Relaxed crystal structures

FeMo3O6 (Pc), relaxed in r2SCAN+U:
{"group": "Pc", "cell": {"a": 9.101, "b": 5.257, "c": 5.773, "beta": 122.65}, "sites": [["Fe", "2a", 0.702, 0.2511, 0.106], ["Mo", "2a", 0.1994, 0.7503, 0.0646], ["Mo", "2a", 1.0012, 0.2491, 0.9844], ["Mo", "2a", 0.5116, 0.7515, 0.9975], ["O", "2a", 0.9366, 0.6007, 0.7668], ["O", "2a", 0.458, 0.105, 0.7917], ["O", "2a", 0.7561, 0.0829, 0.772], ["O", "2a", 0.2569, 0.5943, 0.7776], ["O", "2a", 0.1019, 0.0618, 0.7758], ["O", "2a", 0.6063, 0.5587, 0.7807]]}

VMoO3 (R3c), relaxed in r2SCAN+U:
{"group": "R3c", "cell": {"a": 5.16, "c": 14.385}, "sites": [["V", "6a", 0, 0, 0.304], ["Mo", "6a", 0, 0, -0.0021], ["O", "18b", 0.0138, 0.3661, 0.0672]]}

Mn2TaMoO6 (R3), relaxed in r2SCAN+U:
{"group": "R3", "cell": {"a": 5.345, "c": 14.383}, "sites": [["Mn", "3a", 0, 0, 0.358], ["Mn", "3a", 0, 0, 0.6339], ["Mo", "3a", 0, 0, 0.1481], ["Ta", "3a", 0, 0, 0.8419], ["O", "9b", 0.3313, 0.0279, 0.2405], ["O", "9b", 0.7075, 0.9994, 0.7497]]}

Fe3Ta2Mo2O12 (P1), relaxed in r2SCAN+U:
{"group": "P1", "cell": {"a": 5.227, "b": 5.261, "c": 9.76, "alpha": 89.76, "beta": 75.14, "gamma": 60.32}, "sites": [["Fe", "1a", 0, 0, 0], ["Fe", "1a", 0.0202, 0.4795, 0.4906], ["Fe", "1a", 0.2869, 0.8596, 0.5695], ["Ta", "1a", 0.4742, 0.2632, 0.7786], ["Ta", "1a", 0.5099, 0.7396, 0.2456], ["Mo", "1a", 0.7926, 0.6048, 0.797], ["Mo", "1a", 0.8012, 0.0971, 0.3084], ["O", "1a", 0.0951, 0.2768, 0.8935], ["O", "1a", 0.1156, 0.775, 0.4062], ["O", "1a", 0.2135, 0.5203, 0.6541], ["O", "1a", 0.2172, 0.9923, 0.1549], ["O", "1a", 0.371, 0.6294, 0.8919], ["O", "1a", 0.3834, 0.1078, 0.4004], ["O", "1a", 0.5816, 0.8938, 0.6576], ["O", "1a", 0.6335, 0.3663, 0.1548], ["O", "1a", 0.7184, 0.5037, 0.4014], ["O", "1a", 0.7277, 0.9977, 0.8928], ["O", "1a", 0.8448, 0.7852, 0.1554], ["O", "1a", 0.8492, 0.2663, 0.6559]]}

Fe3Mo5O12 (P1), relaxed in r2SCAN+U:
{"group": "P1", "cell": {"a": 9.065, "b": 5.23, "c": 5.68, "alpha": 90.01, "beta": 122.22, "gamma": 90.08}, "sites": [["Fe", "1a", 0.702, 0.251, 0.106], ["Fe", "1a", 0.6944, 0.7538, 0.6015], ["Fe", "1a", 0.2076, 0.246, 0.5957], ["Mo", "1a", 0.1893, 0.7502, 0.0652], ["Mo", "1a", -0.0031, 0.2516, 0.9891], ["Mo", "1a", -0.007, 0.7503, 0.4806], ["Mo", "1a", 0.4986, 0.7493, 0.9903], ["Mo", "1a", 0.5005, 0.2504, 0.4922], ["O", "1a", 0.9271, 0.6031, 0.7673], ["O", "1a", 0.9319, 0.3996, 0.2692], ["O", "1a", 0.4401, 0.1025, 0.7807], ["O", "1a", 0.4462, 0.8939, 0.289], ["O", "1a", 0.7469, 0.088, 0.7766], ["O", "1a", 0.7446, 0.9142, 0.2729], ["O", "1a", 0.2449, 0.582, 0.7692], ["O", "1a", 0.2462, 0.4054, 0.2881], ["O", "1a", 0.0986, 0.0677, 0.7698], ["O", "1a", 0.0997, 0.9509, 0.2866], ["O", "1a", 0.5976, 0.5592, 0.7776], ["O", "1a", 0.5981, 0.4398, 0.2751]]}
